Relaxed structures from a DFT study of Hf on S's site in free-standing monolayer 2H-MoS2

They can include metastable forms and reference structures, such as a clean host or a free molecule. Learned potentials proposed many of the starting structures, and made any amorphous part.

A slab (HfMo36S71, charge +2), relaxed in r2SCAN+rVV10:
108
Lattice="19.0338 0 0 -9.5169 16.4837 0 0 0 19" pbc="T T F"
S 0.005 1.826 7.671
S 1.587 4.678 7.743
S 3.264 1.778 7.753
S 15.841 1.85 7.774
S -1.602 4.569 7.815
S 4.785 4.601 7.844
S 7.896 15.519 7.759
S -7.919 15.552 7.836
S 4.729 15.551 7.836
S 6.371 1.841 7.859
S 9.528 1.837 7.879
S 12.686 1.841 7.863
S 7.953 4.592 7.882
S 11.114 4.591 7.894
S 14.276 4.592 7.885
S -3.181 7.316 7.907
S -0.015 7.342 7.877
S 3.185 7.336 7.878
S 6.361 7.342 7.89
S 9.533 7.337 7.909
S 12.693 7.332 7.918
S -4.771 10.07 7.931
S -1.605 10.068 7.909
S 1.578 10.069 7.889
S 4.763 10.069 7.892
S 7.945 10.075 7.906
S 11.109 10.075 7.927
S -6.373 12.819 7.925
S -3.192 12.81 7.911
S -0.016 12.811 7.893
S 3.159 12.805 7.873
S 6.346 12.799 7.871
S 9.539 12.814 7.902
S -4.755 15.545 7.876
S -1.593 15.562 7.884
S 1.571 15.563 7.869
Mo 1.63 2.776 9.169
Mo 15.884 0.006 9.34
Mo 18.959 0.039 9.265
Mo 17.491 2.664 9.285
Mo 3.164 0.015 9.383
Mo 6.334 0.01 9.429
Mo 9.514 0.003 9.434
Mo 12.687 0.002 9.41
Mo 11.115 2.749 9.439
Mo 14.3 2.738 9.409
Mo 4.765 2.771 9.383
Mo 7.941 2.754 9.433
Mo -3.153 5.46 9.44
Mo 0.009 5.452 9.372
Mo 3.173 5.47 9.4
Mo 6.355 5.501 9.433
Mo 1.587 8.228 9.437
Mo 4.763 8.237 9.447
Mo 3.169 10.983 9.442
Mo 1.582 13.734 9.433
Mo 4.756 13.731 9.414
Mo 7.932 13.754 9.414
Mo 9.528 5.498 9.455
Mo 12.697 5.49 9.46
Mo -1.591 8.225 9.457
Mo 7.939 8.245 9.462
Mo 11.108 8.243 9.48
Mo 14.279 8.23 9.482
Mo -3.181 10.985 9.477
Mo -0.006 10.98 9.454
Mo 6.348 10.99 9.45
Mo 9.517 10.996 9.475
Mo 12.68 10.995 9.492
Mo -4.779 13.743 9.464
Mo -1.597 13.737 9.452
Mo 11.078 13.769 9.467
S 3.133 1.844 10.944
S 15.953 1.799 10.91
S -1.507 4.435 10.929
S 1.53 4.444 10.923
S 4.786 15.586 10.936
S 7.936 15.654 10.921
S 9.524 1.833 10.991
S 12.716 1.822 10.976
S 6.333 1.852 10.967
S 14.298 4.548 10.993
S 4.759 4.579 10.961
S 7.933 4.578 10.998
S 11.111 4.568 11.01
S -3.154 7.284 11.018
S 0.006 7.269 10.972
S 3.167 7.289 10.982
S 6.346 7.321 11.006
S 9.517 7.321 11.025
S 12.695 7.311 11.034
S -4.758 10.067 11.04
S -1.583 10.059 11.019
S 1.587 10.058 11.002
S 4.755 10.072 11.003
S 7.923 10.077 11.021
S 11.095 10.075 11.043
S -3.182 12.831 11.02
S 0.001 12.823 11.001
S 3.176 12.827 10.986
S 6.345 12.845 10.982
S 9.492 12.849 11.009
S -6.371 12.852 11.03
S -4.786 15.599 10.981
S -1.596 15.582 10.994
S 1.593 15.572 10.982
S -8.023 15.745 11.011
Hf 0.644 1.737 11.329

A slab (HfMo36S71, charge +2, net moment 2 μB), relaxed in r2SCAN+rVV10:
108
Lattice="19.0338 0 0 -9.5169 16.4837 0 0 0 19" pbc="T T F"
S -0.01 1.835 7.656
S 3.244 1.81 7.76
S 15.849 1.844 7.813
S -1.604 4.583 7.814
S 1.592 4.647 7.758
S -7.882 15.517 7.767
S 7.877 15.528 7.761
S 6.362 1.846 7.881
S 9.523 1.839 7.902
S 12.689 1.841 7.888
S 4.776 4.586 7.873
S 7.942 4.585 7.905
S 11.105 4.583 7.907
S 14.267 4.584 7.886
S -3.181 7.321 7.892
S -0.007 7.349 7.866
S 3.187 7.331 7.885
S 6.354 7.328 7.905
S 9.52 7.325 7.914
S 12.687 7.324 7.909
S -4.764 10.065 7.907
S -1.592 10.076 7.894
S 1.589 10.075 7.892
S 4.765 10.069 7.905
S 7.935 10.066 7.907
S 11.104 10.063 7.908
S -6.352 12.8 7.887
S -3.174 12.812 7.892
S -0.002 12.82 7.895
S 3.171 12.815 7.891
S 6.347 12.805 7.884
S 9.522 12.803 7.878
S -4.737 15.554 7.863
S -1.58 15.571 7.889
S 1.58 15.569 7.89
S 4.735 15.56 7.864
Mo 0.005 0.015 9.2
Mo 1.58 2.733 9.191
Mo -1.524 2.711 9.315
Mo 3.156 0.011 9.361
Mo 6.339 0.008 9.434
Mo 12.692 0.005 9.438
Mo 15.881 0.016 9.37
Mo 14.3 2.749 9.428
Mo 4.746 2.751 9.413
Mo -0.004 5.467 9.371
Mo 3.16 5.471 9.411
Mo 15.872 5.47 9.431
Mo -1.589 8.236 9.442
Mo 1.587 8.232 9.437
Mo -4.769 13.737 9.437
Mo -1.592 13.74 9.449
Mo 1.588 13.738 9.449
Mo 4.767 13.739 9.435
Mo 11.091 13.749 9.42
Mo 7.944 13.758 9.413
Mo 9.518 0.003 9.453
Mo 11.112 2.75 9.46
Mo 7.932 2.753 9.458
Mo 6.344 5.493 9.456
Mo 9.521 5.495 9.47
Mo 12.694 5.492 9.462
Mo 4.761 8.233 9.459
Mo 7.934 8.241 9.47
Mo 11.104 8.238 9.472
Mo 14.278 8.232 9.464
Mo -3.176 10.986 9.456
Mo -0.001 10.985 9.45
Mo 3.174 10.988 9.454
Mo 6.352 10.991 9.46
Mo 9.519 10.99 9.46
Mo 12.685 10.987 9.463
S 15.966 1.823 10.936
S -1.527 4.489 10.938
S 1.51 4.45 10.907
S 7.996 15.694 10.906
S 3.058 1.825 10.95
S 6.321 1.837 10.99
S 9.521 1.831 11.013
S 12.721 1.831 10.999
S 4.737 4.57 10.982
S 7.928 4.577 11.02
S 11.112 4.574 11.024
S 14.297 4.564 10.999
S -3.156 7.297 11.002
S 0 7.282 10.967
S 3.158 7.291 10.992
S 6.342 7.32 11.021
S 9.518 7.324 11.03
S 12.697 7.319 11.026
S -4.757 10.07 11.018
S -1.585 10.064 11.007
S 1.585 10.06 11.004
S 4.758 10.072 11.013
S 7.933 10.079 11.022
S 11.102 10.076 11.025
S -6.362 12.841 10.995
S -3.184 12.828 11.004
S -0.002 12.822 11.004
S 3.182 12.828 11.002
S 9.511 12.845 10.987
S 6.365 12.85 10.992
S -4.794 15.59 10.963
S -1.598 15.575 11.002
S 1.595 15.571 11.004
S 4.794 15.589 10.965
S -7.986 15.683 10.958
Hf 0.51 1.561 11.344

A slab (HfMo36S71), relaxed in r2SCAN+rVV10:
108
Lattice="19.0338 0 0 -9.5169 16.4837 0 0 0 19" pbc="T T F"
S 0.001 1.832 7.727
S 15.775 1.789 7.836
S -1.584 4.67 7.836
S -7.851 15.525 7.835
S 7.852 15.514 7.836
S 3.222 1.811 7.873
S 1.593 4.631 7.874
S 0.006 7.372 7.949
S -4.715 15.549 7.948
S 6.354 1.838 7.987
S 9.514 1.835 8.011
S 12.67 1.838 7.983
S 4.765 4.582 7.979
S 7.93 4.58 8.013
S 11.095 4.579 8.009
S 14.261 4.581 7.963
S -3.184 7.34 7.973
S 3.183 7.33 7.988
S 6.345 7.324 8.013
S 9.513 7.323 8.017
S 12.683 7.326 8.003
S -4.76 10.071 7.999
S -1.586 10.086 7.99
S 1.592 10.084 7.996
S 4.76 10.068 8.01
S 7.927 10.065 8.007
S 11.101 10.066 8.002
S -6.338 12.803 7.971
S -3.161 12.813 7.99
S 0.003 12.822 8.001
S 3.165 12.811 7.997
S 6.341 12.801 7.982
S 9.512 12.806 7.961
S 4.715 15.542 7.952
S -1.573 15.567 7.996
S 1.575 15.566 7.997
Mo 1.551 2.726 9.341
Mo 17.435 2.742 9.265
Mo 9.506 16.475 9.265
Mo 3.176 0.004 9.441
Mo 15.863 0 9.433
Mo 0.006 5.494 9.442
Mo 6.345 0 9.534
Mo 12.69 0.002 9.535
Mo 4.73 2.741 9.511
Mo 14.3 2.741 9.498
Mo -3.157 5.477 9.488
Mo 3.153 5.472 9.512
Mo -1.586 8.241 9.527
Mo 1.587 8.241 9.535
Mo 9.516 10.996 9.549
Mo -4.759 13.736 9.526
Mo 4.761 13.735 9.534
Mo -7.937 13.758 9.486
Mo 7.939 13.761 9.498
Mo 9.517 0.001 9.561
Mo 7.923 2.746 9.564
Mo 11.107 2.747 9.562
Mo 6.335 5.489 9.561
Mo 9.515 5.493 9.572
Mo 12.695 5.489 9.55
Mo -4.756 8.237 9.551
Mo 4.754 8.234 9.564
Mo 7.929 8.241 9.571
Mo 11.102 8.241 9.566
Mo -6.347 10.993 9.55
Mo -3.172 10.989 9.552
Mo 0.001 10.989 9.554
Mo 3.173 10.988 9.561
Mo 6.347 10.992 9.561
Mo -1.585 13.737 9.554
Mo 1.588 13.737 9.557
S 3.037 1.815 11.007
S 16.013 1.82 11
S -1.511 4.457 10.971
S 1.505 4.468 11.009
S -7.997 15.692 10.97
S 7.997 15.704 11.001
S 6.303 1.829 11.092
S 9.516 1.831 11.119
S 12.732 1.835 11.087
S 4.72 4.556 11.084
S 7.919 4.574 11.123
S 11.116 4.576 11.119
S 14.314 4.561 11.066
S -3.153 7.288 11.078
S -0.003 7.287 11.054
S 3.15 7.291 11.093
S 6.335 7.318 11.123
S 9.518 7.326 11.127
S 12.7 7.319 11.112
S -4.759 10.073 11.107
S -1.587 10.06 11.101
S 1.584 10.062 11.108
S 4.758 10.072 11.118
S 7.935 10.085 11.118
S 11.102 10.086 11.111
S -3.184 12.826 11.101
S 0 12.82 11.111
S 3.184 12.828 11.109
S -6.368 12.856 11.076
S 6.369 12.855 11.086
S 9.522 12.863 11.064
S -4.794 15.584 11.052
S -1.597 15.571 11.107
S 1.599 15.573 11.109
S 4.798 15.59 11.052
Hf -0.18 1.731 11.273

A slab (HfMo36S71), relaxed in r2SCAN+rVV10:
108
Lattice="19.0338 0 0 -9.5169 16.4837 0 0 0 19" pbc="T T F"
S -0.001 1.832 7.725
S 3.247 1.791 7.844
S 1.587 4.662 7.845
S -7.863 15.524 7.849
S 7.862 15.527 7.847
S 15.797 1.799 7.856
S -1.591 4.652 7.856
S -0.002 7.372 7.948
S -4.718 15.544 7.948
S 4.718 15.545 7.946
S 6.359 1.838 7.978
S 9.517 1.836 8.002
S 12.677 1.838 7.979
S 4.768 4.584 7.965
S 7.935 4.581 8.003
S 11.1 4.581 8.004
S 14.268 4.584 7.969
S -3.184 7.333 7.981
S 3.184 7.336 7.977
S 6.348 7.328 8.002
S 9.517 7.326 8.011
S 12.686 7.328 8.005
S -4.762 10.071 8.004
S -1.592 10.084 7.99
S 1.589 10.084 7.989
S 4.762 10.071 8.001
S 7.931 10.07 8.003
S 11.104 10.07 8.004
S -6.344 12.806 7.981
S -3.167 12.811 7.991
S -0.001 12.821 7.995
S 3.165 12.812 7.988
S 6.342 12.806 7.977
S 9.518 12.811 7.967
S -1.576 15.566 7.99
S 1.574 15.567 7.989
Mo 0.002 0.01 9.289
Mo -1.569 2.74 9.306
Mo 1.584 2.742 9.282
Mo 3.172 0 9.438
Mo 15.861 0.001 9.439
Mo -0.003 5.495 9.44
Mo 6.344 0.001 9.529
Mo 12.689 0.001 9.528
Mo 4.733 2.742 9.498
Mo 14.3 2.742 9.501
Mo -3.155 5.475 9.503
Mo 3.155 5.475 9.497
Mo 6.337 5.49 9.548
Mo -1.587 8.241 9.53
Mo 1.586 8.241 9.528
Mo -0.001 10.988 9.549
Mo 9.517 10.998 9.549
Mo -4.761 13.737 9.531
Mo -1.588 13.737 9.55
Mo 1.586 13.737 9.548
Mo 4.759 13.736 9.527
Mo -7.94 13.762 9.501
Mo 7.939 13.761 9.497
Mo 9.516 0.001 9.553
Mo 7.925 2.747 9.554
Mo 11.109 2.747 9.555
Mo 9.517 5.494 9.564
Mo 12.697 5.49 9.551
Mo -4.756 8.236 9.556
Mo 4.755 8.237 9.553
Mo 7.93 8.242 9.563
Mo 11.104 8.242 9.564
Mo -6.348 10.994 9.556
Mo -3.174 10.989 9.554
Mo 3.172 10.989 9.551
Mo 6.347 10.994 9.553
S 3.026 1.821 10.993
S 16.001 1.82 10.995
S -1.505 4.462 10.999
S 1.505 4.457 10.989
S -7.995 15.703 10.998
S 7.994 15.698 10.988
S 6.303 1.834 11.083
S 9.517 1.831 11.109
S 12.729 1.832 11.084
S 4.723 4.56 11.069
S 7.919 4.575 11.112
S 11.114 4.575 11.113
S 14.31 4.557 11.073
S -3.153 7.291 11.085
S 0 7.287 11.052
S 3.153 7.29 11.081
S 6.335 7.318 11.111
S 9.516 7.326 11.121
S 12.697 7.318 11.114
S -4.758 10.073 11.111
S -1.585 10.062 11.102
S 1.585 10.062 11.1
S 4.758 10.074 11.108
S 7.932 10.085 11.112
S 11.1 10.085 11.114
S -3.182 12.827 11.102
S 0 12.821 11.104
S 3.182 12.827 11.099
S -6.367 12.856 11.085
S 6.365 12.856 11.081
S 9.515 12.862 11.071
S -4.794 15.589 11.051
S -1.597 15.573 11.101
S 1.596 15.572 11.1
S 4.792 15.587 11.05
Hf 0.055 1.819 11.275

A slab (HfMo36S71), relaxed in r2SCAN+rVV10:
108
Lattice="19.0338 0 0 -9.5169 16.4837 0 0 0 19" pbc="T T F"
S 0.001 1.828 7.725
S 15.786 1.789 7.849
S -1.589 4.658 7.85
S 3.241 1.794 7.856
S 1.591 4.652 7.857
S -7.861 15.52 7.85
S 7.861 15.518 7.85
S 6.359 1.833 7.988
S 9.516 1.831 8.013
S 12.673 1.833 7.986
S 4.768 4.581 7.976
S 7.933 4.577 8.015
S 11.098 4.577 8.014
S 14.264 4.58 7.972
S -3.185 7.333 7.985
S 3.184 7.332 7.989
S 6.348 7.324 8.016
S 9.516 7.322 8.023
S 12.684 7.324 8.013
S 0.001 7.371 7.955
S -4.762 10.068 8.012
S -1.59 10.081 8
S 1.59 10.081 8.001
S 4.761 10.067 8.015
S 7.93 10.064 8.015
S 11.102 10.065 8.014
S -6.342 12.8 7.986
S -3.164 12.808 8
S 0 12.816 8.007
S 3.164 12.807 8.001
S 6.341 12.8 7.988
S 9.516 12.805 7.974
S -4.716 15.54 7.954
S 4.715 15.538 7.955
S -1.574 15.561 8
S 1.573 15.561 8
Mo -0.002 0.004 9.288
Mo -1.581 2.737 9.287
Mo 1.573 2.736 9.301
Mo 0.001 5.49 9.443
Mo -6.345 16.481 9.443
Mo 6.344 16.48 9.441
Mo 4.732 2.737 9.507
Mo 14.301 2.737 9.504
Mo -3.155 5.471 9.503
Mo 3.154 5.471 9.508
Mo -1.587 8.237 9.537
Mo 1.586 8.237 9.539
Mo -4.76 13.732 9.537
Mo 4.759 13.732 9.538
Mo -7.939 13.758 9.503
Mo 7.938 13.758 9.506
Mo -3.173 16.481 9.538
Mo 3.172 16.481 9.537
Mo 7.924 2.743 9.566
Mo 11.108 2.743 9.565
Mo 6.336 5.486 9.561
Mo 9.516 5.49 9.576
Mo 12.696 5.486 9.559
Mo 4.755 8.232 9.567
Mo 7.929 8.238 9.577
Mo 11.103 8.238 9.575
Mo 14.278 8.232 9.564
Mo -3.173 10.985 9.563
Mo 0 10.984 9.561
Mo 3.172 10.985 9.565
Mo 6.347 10.99 9.566
Mo 9.516 10.994 9.56
Mo 12.686 10.99 9.564
Mo -1.587 13.733 9.561
Mo 1.586 13.733 9.561
Mo -0.001 16.48 9.564
S 3.028 1.816 10.998
S 16.009 1.816 10.996
S -1.505 4.452 10.992
S 1.504 4.455 10.999
S -7.996 15.696 10.993
S 7.995 15.699 10.997
S 6.302 1.828 11.093
S 9.516 1.827 11.121
S 12.732 1.829 11.091
S 4.72 4.553 11.08
S 7.918 4.57 11.125
S 11.115 4.57 11.124
S 14.313 4.553 11.076
S -3.152 7.284 11.09
S -0.001 7.28 11.058
S 3.151 7.285 11.093
S 6.334 7.313 11.125
S 9.517 7.322 11.134
S 12.699 7.313 11.123
S -4.759 10.069 11.119
S -1.586 10.056 11.111
S 1.584 10.057 11.113
S 4.758 10.069 11.122
S 7.933 10.082 11.125
S 11.1 10.082 11.123
S -3.183 12.824 11.111
S -0.001 12.817 11.117
S 3.182 12.824 11.113
S -6.368 12.853 11.09
S 6.367 12.853 11.092
S 9.517 12.861 11.077
S -4.796 15.584 11.058
S -1.598 15.569 11.112
S 1.597 15.569 11.112
S 4.795 15.585 11.057
Hf -0.029 1.815 11.275

A slab (HfMo36S71, charge +1, net moment 1 μB), relaxed in r2SCAN+rVV10:
108
Lattice="19.0338 0 0 -9.5169 16.4837 0 0 0 19" pbc="T T F"
S 0.002 1.83 7.701
S 3.246 1.797 7.8
S 15.847 1.836 7.835
S -1.598 4.588 7.836
S 1.587 4.669 7.779
S -7.867 15.522 7.803
S 7.854 15.522 7.78
S 6.358 1.845 7.921
S 9.522 1.838 7.941
S 12.689 1.84 7.922
S 4.778 4.583 7.899
S 7.943 4.581 7.938
S 11.108 4.58 7.943
S 14.274 4.58 7.921
S -3.18 7.321 7.923
S 3.186 7.34 7.906
S 6.354 7.327 7.931
S 9.525 7.322 7.945
S 12.691 7.321 7.944
S -0.009 7.36 7.889
S -4.762 10.066 7.942
S -1.596 10.081 7.928
S 1.584 10.084 7.919
S 4.761 10.071 7.927
S 7.935 10.065 7.932
S 11.107 10.062 7.939
S -6.351 12.803 7.923
S -3.175 12.816 7.932
S -0.008 12.824 7.93
S 3.162 12.816 7.918
S 6.339 12.802 7.905
S 9.524 12.803 7.901
S -4.735 15.553 7.9
S -1.584 15.572 7.931
S 1.574 15.572 7.927
S 4.724 15.557 7.888
Mo 1.599 2.767 9.225
Mo 9.503 16.466 9.229
Mo -1.524 2.709 9.332
Mo 3.163 0.005 9.396
Mo 15.873 0.002 9.391
Mo 4.739 2.755 9.446
Mo 0.004 5.483 9.391
Mo 3.164 5.48 9.43
Mo 7.938 13.751 9.43
Mo 11.086 13.751 9.449
Mo 6.336 0.008 9.475
Mo 9.515 0.004 9.491
Mo 12.691 0.003 9.47
Mo 11.115 2.748 9.496
Mo 14.306 2.742 9.458
Mo 7.931 2.751 9.494
Mo -3.152 5.47 9.459
Mo 6.345 5.493 9.483
Mo 9.523 5.493 9.502
Mo 12.7 5.488 9.496
Mo -4.753 8.231 9.497
Mo -1.588 8.238 9.471
Mo 1.587 8.24 9.459
Mo 4.759 8.238 9.481
Mo 7.935 8.24 9.495
Mo 11.107 8.238 9.503
Mo -3.177 10.988 9.493
Mo -0.003 10.989 9.482
Mo 3.172 10.989 9.479
Mo 6.348 10.99 9.481
Mo 9.518 10.99 9.484
Mo 12.685 10.987 9.496
Mo -4.77 13.739 9.476
Mo -1.593 13.74 9.488
Mo 1.584 13.739 9.482
Mo 4.759 13.736 9.459
S 1.522 4.477 10.928
S 7.985 15.673 10.929
S 3.049 1.829 10.985
S 6.313 1.842 11.025
S 12.727 1.828 11.031
S 15.98 1.811 10.958
S -1.509 4.484 10.959
S 4.733 4.576 11.008
S 14.309 4.559 11.028
S -3.151 7.295 11.032
S 0.004 7.29 10.992
S 3.158 7.297 11.012
S 6.339 7.323 11.043
S -1.585 10.064 11.039
S 1.586 10.063 11.03
S 4.757 10.074 11.036
S 7.93 10.08 11.044
S -6.37 12.843 11.027
S -3.186 12.828 11.042
S -0.002 12.821 11.04
S 3.181 12.826 11.03
S 6.362 12.848 11.012
S 9.505 12.845 11.01
S -4.796 15.59 11.002
S -1.6 15.576 11.041
S 1.595 15.571 11.038
S 4.791 15.582 10.991
S -7.993 15.681 10.989
S 9.521 1.833 11.05
S 7.925 4.579 11.051
S 11.115 4.574 11.056
S 9.518 7.325 11.058
S 12.699 7.317 11.057
S -4.758 10.069 11.051
S 11.099 10.078 11.053
Hf 0.464 1.573 11.299

A slab (HfMo36S71), relaxed in HSE06:
108
Lattice="18.902 0 0 -9.451 16.3696 0 0 0 19" pbc="T T F"
S 0 1.819 7.73
S 3.223 1.782 7.853
S 15.677 1.782 7.853
S -1.58 4.629 7.852
S 1.58 4.627 7.853
S -7.806 15.415 7.85
S 7.805 15.414 7.851
S 6.316 1.825 7.983
S 9.451 1.823 8.009
S 12.587 1.825 7.984
S 7.88 4.55 8.01
S 11.022 4.55 8.01
S 4.736 4.553 7.972
S 14.165 4.553 7.972
S -3.163 7.285 7.983
S 0 7.323 7.951
S 3.163 7.285 7.983
S 6.305 7.277 8.009
S 9.451 7.275 8.018
S 12.597 7.277 8.01
S -4.729 10.002 8.008
S -1.579 10.015 7.995
S 1.579 10.015 7.995
S 4.729 10.001 8.008
S 7.876 9.999 8.009
S 11.026 9.999 8.009
S -6.298 12.716 7.983
S -3.142 12.723 7.995
S 0 12.732 8.001
S 3.142 12.723 7.995
S 6.298 12.716 7.983
S 9.451 12.719 7.971
S -4.683 15.437 7.951
S 4.684 15.436 7.953
S -1.563 15.458 7.995
S 1.564 15.458 7.996
Mo -0.001 0.005 9.283
Mo -1.57 2.725 9.286
Mo 1.568 2.723 9.288
Mo 3.152 0 9.433
Mo 15.751 0 9.433
Mo 0 5.457 9.433
Mo 6.301 0.001 9.525
Mo 12.601 0.001 9.526
Mo 4.702 2.724 9.496
Mo 14.2 2.724 9.497
Mo -3.135 5.439 9.495
Mo 3.135 5.438 9.495
Mo 6.294 5.453 9.547
Mo 12.608 5.453 9.548
Mo -1.576 8.184 9.525
Mo 1.576 8.184 9.525
Mo 0 10.912 9.547
Mo 9.451 10.921 9.547
Mo -4.726 13.641 9.525
Mo -1.576 13.642 9.547
Mo 1.576 13.642 9.547
Mo 4.726 13.641 9.526
Mo -7.884 13.663 9.495
Mo 7.884 13.663 9.495
Mo 9.451 0.001 9.551
Mo 7.871 2.729 9.552
Mo 11.031 2.729 9.553
Mo 9.451 5.456 9.563
Mo -4.723 8.18 9.552
Mo 4.723 8.18 9.552
Mo 7.875 8.185 9.563
Mo 11.026 8.185 9.563
Mo -6.304 10.917 9.552
Mo -3.151 10.913 9.55
Mo 3.151 10.912 9.55
Mo 6.304 10.917 9.552
S 3.012 1.807 10.98
S 15.892 1.808 10.981
S -1.496 4.432 10.978
S 1.496 4.431 10.979
S 0 7.236 11.038
S -4.76 15.48 11.038
S 4.76 15.48 11.039
S -7.936 15.587 10.978
S 7.937 15.587 10.98
S 6.261 1.82 11.072
S 9.451 1.819 11.1
S 12.641 1.82 11.073
S 4.691 4.527 11.059
S 7.864 4.543 11.103
S 11.037 4.543 11.104
S 14.212 4.528 11.06
S -3.131 7.241 11.071
S 3.131 7.24 11.071
S 6.291 7.268 11.103
S 9.451 7.275 11.112
S 12.61 7.268 11.103
S -4.725 10.004 11.099
S -1.574 9.992 11.09
S 1.574 9.992 11.09
S 4.725 10.003 11.099
S 7.878 10.015 11.103
S 11.024 10.015 11.103
S -3.16 12.739 11.09
S 0 12.732 11.095
S 3.16 12.738 11.091
S -6.322 12.766 11.071
S 6.321 12.766 11.072
S 9.451 12.772 11.059
S -1.586 15.465 11.091
S 1.586 15.465 11.091
Hf -0.007 1.807 11.27

A slab (HfMo36S71, charge +2), relaxed in HSE06:
108
Lattice="18.902 0 0 -9.451 16.3696 0 0 0 19" pbc="T T F"
S 0.001 1.812 7.67
S 3.245 1.762 7.741
S 1.574 4.647 7.736
S 6.327 1.826 7.844
S 12.596 1.827 7.846
S 15.731 1.839 7.762
S -1.591 4.534 7.81
S 4.751 4.572 7.832
S -7.874 15.445 7.835
S 4.694 15.44 7.819
S 7.848 15.411 7.755
S 9.461 1.822 7.862
S 7.898 4.56 7.867
S 11.037 4.559 7.879
S 14.178 4.56 7.874
S -3.16 7.262 7.899
S -0.017 7.286 7.87
S 3.161 7.284 7.867
S 6.317 7.292 7.876
S 9.467 7.287 7.896
S 12.605 7.282 7.907
S -4.74 9.999 7.923
S -1.596 9.995 7.9
S 1.564 9.996 7.878
S 4.729 9.999 7.879
S 7.891 10.006 7.895
S 11.031 10.007 7.918
S -6.334 12.732 7.92
S -3.173 12.719 7.901
S -0.02 12.718 7.879
S 3.135 12.713 7.858
S 6.302 12.709 7.859
S 9.473 12.726 7.897
S -4.727 15.434 7.867
S -1.585 15.451 7.869
S 1.557 15.452 7.853
Mo 1.625 2.755 9.153
Mo 15.769 0.002 9.319
Mo 18.819 0.044 9.26
Mo 17.36 2.638 9.27
Mo 3.138 0.016 9.368
Mo 6.288 0.008 9.408
Mo 9.446 0.001 9.409
Mo 12.596 0 9.385
Mo 7.886 2.734 9.408
Mo 11.037 2.729 9.414
Mo 14.196 2.717 9.388
Mo 4.735 2.752 9.361
Mo 0.008 5.412 9.359
Mo 3.153 5.433 9.383
Mo 15.769 5.42 9.424
Mo 6.312 5.463 9.41
Mo 9.461 5.459 9.432
Mo 12.609 5.451 9.439
Mo -1.581 8.166 9.441
Mo 1.575 8.169 9.419
Mo 4.729 8.179 9.426
Mo 7.883 8.188 9.441
Mo -0.008 10.902 9.435
Mo 3.145 10.905 9.421
Mo 6.302 10.913 9.429
Mo -4.747 13.647 9.447
Mo -1.588 13.64 9.431
Mo 1.568 13.637 9.41
Mo 4.72 13.634 9.391
Mo 7.874 13.657 9.398
Mo 11.03 8.186 9.461
Mo 14.179 8.171 9.464
Mo -3.16 10.908 9.459
Mo 9.45 10.919 9.458
Mo 12.59 10.919 9.476
Mo 10.998 13.675 9.457
S 3.123 1.834 10.914
S 6.292 1.838 10.936
S 12.624 1.806 10.944
S 15.83 1.78 10.884
S -1.5 4.402 10.908
S 1.524 4.414 10.903
S 4.73 4.547 10.932
S 0.006 7.218 10.947
S 1.58 15.463 10.949
S 4.746 15.475 10.905
S 7.867 15.541 10.898
S 9.457 1.818 10.959
S 7.879 4.545 10.966
S 11.032 4.534 10.979
S 14.194 4.513 10.966
S -3.135 7.231 10.993
S 3.147 7.24 10.955
S 6.302 7.27 10.976
S 9.45 7.268 10.996
S 12.605 7.258 11.007
S -4.726 9.996 11.015
S -1.572 9.988 10.994
S 1.575 9.987 10.974
S 4.72 10.001 10.974
S 7.865 10.006 10.994
S 11.016 10.004 11.018
S -3.159 12.742 10.994
S 0 12.733 10.972
S 3.151 12.737 10.955
S -6.326 12.762 11.007
S 6.294 12.754 10.955
S 9.421 12.758 10.987
S -4.753 15.491 10.954
S -1.585 15.473 10.963
S -7.971 15.64 10.991
Hf 0.647 1.766 11.33
